Relaxed structures from a DFT study of a free-standing 0.94 nm diameter [10-10] nanowire of Ru (P63/mmc); 24 atoms per repeat

They can include metastable forms, forms that only their symmetry keeps from distorting, and reference structures, such as a clean host or a free molecule. Many lattices were held, and may come from another functional.

A wire (24 Ru atoms), relaxed in PBEsol:
24
Lattice="4.6915 0 0 0 19.4 0 0 -9.7 16.8009" pbc="T F F"
Ru 3.052 2.357 5.283
Ru 0.762 3.518 5.313
Ru 3.104 4.85 5.311
Ru 0.762 6.182 5.313
Ru 3.052 7.343 5.283
Ru 1.568 2.184 7.325
Ru 3.909 3.49 7.339
Ru 1.535 4.85 7.343
Ru 3.909 6.21 7.339
Ru 1.568 7.516 7.325
Ru 3.84 0.978 7.479
Ru 3.84 8.722 7.478
Ru 0.851 0.978 9.322
Ru 0.851 8.722 9.322
Ru 3.124 2.184 9.476
Ru 0.783 3.49 9.462
Ru 3.157 4.85 9.458
Ru 0.783 6.21 9.462
Ru 3.124 7.516 9.476
Ru 1.639 2.357 11.518
Ru 3.93 3.518 11.487
Ru 1.587 4.85 11.49
Ru 3.93 6.182 11.487
Ru 1.639 7.343 11.517

A wire (24 Ru atoms), relaxed in r2SCAN:
24
Lattice="4.6915 0 0 0 19.4 0 0 -9.7 16.8009" pbc="T F F"
Ru 3.052 2.335 5.262
Ru 0.764 3.51 5.297
Ru 3.096 4.85 5.291
Ru 0.764 6.191 5.297
Ru 3.052 7.365 5.262
Ru 1.565 2.161 7.315
Ru 3.905 3.475 7.33
Ru 1.531 4.85 7.334
Ru 3.905 6.225 7.33
Ru 1.565 7.539 7.315
Ru 3.837 0.949 7.477
Ru 3.837 8.751 7.477
Ru 0.855 0.949 9.324
Ru 0.855 8.751 9.324
Ru 3.127 2.161 9.486
Ru 0.786 3.475 9.471
Ru 3.161 4.85 9.467
Ru 0.786 6.225 9.471
Ru 3.127 7.539 9.486
Ru 1.64 2.335 11.539
Ru 3.927 3.509 11.504
Ru 1.596 4.85 11.51
Ru 3.927 6.19 11.504
Ru 1.64 7.365 11.539

A wire (24 Ru atoms, net moment 5.5 μB), relaxed in r2SCAN:
24
Lattice="4.6915 0 0 0 19.4 0 0 -9.7 16.8009" pbc="T F F"
Ru 3.049 2.334 5.269
Ru 0.757 3.517 5.296
Ru 3.101 4.85 5.292
Ru 0.757 6.183 5.296
Ru 3.049 7.366 5.269
Ru 1.565 2.158 7.322
Ru 3.908 3.483 7.336
Ru 1.542 4.85 7.33
Ru 3.908 6.217 7.336
Ru 1.565 7.542 7.322
Ru 3.851 0.93 7.463
Ru 3.851 8.77 7.463
Ru 0.841 0.93 9.338
Ru 0.841 8.77 9.338
Ru 3.127 2.158 9.478
Ru 0.783 3.483 9.465
Ru 3.149 4.85 9.471
Ru 0.783 6.217 9.465
Ru 3.127 7.542 9.478
Ru 1.643 2.334 11.532
Ru 3.934 3.517 11.504
Ru 1.59 4.85 11.509
Ru 3.934 6.183 11.504
Ru 1.643 7.366 11.532
